Relaxed structures: I4/mmm In(110) on Pm-3m FeRh(100)

4 cells of In(110) on 5 of FeRh(100), with [1-1-1] along [012]; the film is strained by +0.9% and +0.0% in the plane and −0.6% along its normal. The learned potential PET-MAD placed the film on the substrate, for up to three pairs of terminations. DFT then relaxed up to 6 Å on each side of the interface, with the rest of the substrate held and the rest of the film rigid, and the same atoms of each slab alone.

The interface (Fe20In20Rh20), relaxed in r2SCAN+rVV10:
60
Lattice="2.9844 5.9687 0 -5.9687 2.9844 0 0 0 35.84" pbc="T T F"
Fe 0 0 7.106
Fe -2.984 2.984 7.106
Fe 0 2.984 7.106
Fe -2.984 5.969 7.106
Fe 0 5.969 7.106
Rh -1.492 1.492 8.598
Rh -4.477 4.477 8.598
Rh -1.492 4.477 8.598
Rh 1.492 4.477 8.598
Rh -1.492 7.461 8.598
Fe 0 0 10.09
Fe -2.984 2.984 10.09
Fe 0 2.984 10.09
Fe -2.984 5.969 10.09
Fe 0 5.969 10.09
Rh -1.492 1.492 11.582
Rh -4.477 4.477 11.582
Rh -1.492 4.477 11.582
Rh 1.492 4.477 11.582
Rh -1.492 7.461 11.582
Fe -5.968 2.985 13.092
Fe -2.985 2.983 13.09
Fe -0.003 2.983 13.091
Fe -2.984 5.971 13.087
Fe 0.001 5.967 13.09
Rh -1.497 1.492 14.566
Rh -4.473 4.479 14.568
Rh -1.489 4.475 14.566
Rh 1.492 4.479 14.566
Rh -1.494 7.456 14.567
Fe -5.96 2.992 16.099
Fe -2.993 2.992 16.101
Fe 0.008 2.975 16.101
Fe -2.993 5.96 16.105
Fe 0 5.967 16.123
Rh -1.485 1.507 17.482
Rh -1.5 4.459 17.483
Rh 1.508 4.468 17.484
Rh -1.508 7.468 17.484
Rh -4.477 4.475 17.568
In -3.022 2.766 19.328
In 0.038 3.198 19.327
In -2.769 5.929 19.326
In 2.77 6.006 19.327
In 0.011 5.954 21.201
In -4.471 4.476 21.699
In -1.491 2.971 21.97
In -2.968 7.454 21.97
In -0.74 0.734 24.111
In -3.725 2.226 24.111
In 0.752 3.718 24.111
In -2.233 5.21 24.111
In -1.485 2.967 26.431
In -4.47 4.459 26.431
In 0.007 5.951 26.431
In -2.978 7.443 26.431
In -0.739 0.732 28.753
In -3.724 2.225 28.753
In 0.753 3.717 28.753
In -2.231 5.209 28.753

The strained slab of I4/mmm In(110) alone (In20), relaxed in r2SCAN+rVV10:
20
Lattice="2.9844 5.9687 0 -5.9687 2.9844 0 0 0 22.4" pbc="T T F"
In -0.74 0.733 6.473
In -3.725 2.225 6.473
In 0.752 3.717 6.473
In -2.233 5.209 6.473
In -1.487 2.972 8.824
In -4.471 4.464 8.824
In 0.005 5.956 8.824
In -2.979 7.448 8.824
In -0.74 0.73 11.203
In -3.725 2.222 11.203
In 0.752 3.715 11.203
In -2.232 5.207 11.203
In -1.485 2.963 13.524
In -4.47 4.455 13.524
In 0.007 5.947 13.524
In -2.977 7.44 13.524
In -0.739 0.729 15.845
In -3.723 2.221 15.845
In 0.753 3.713 15.845
In -2.231 5.205 15.845
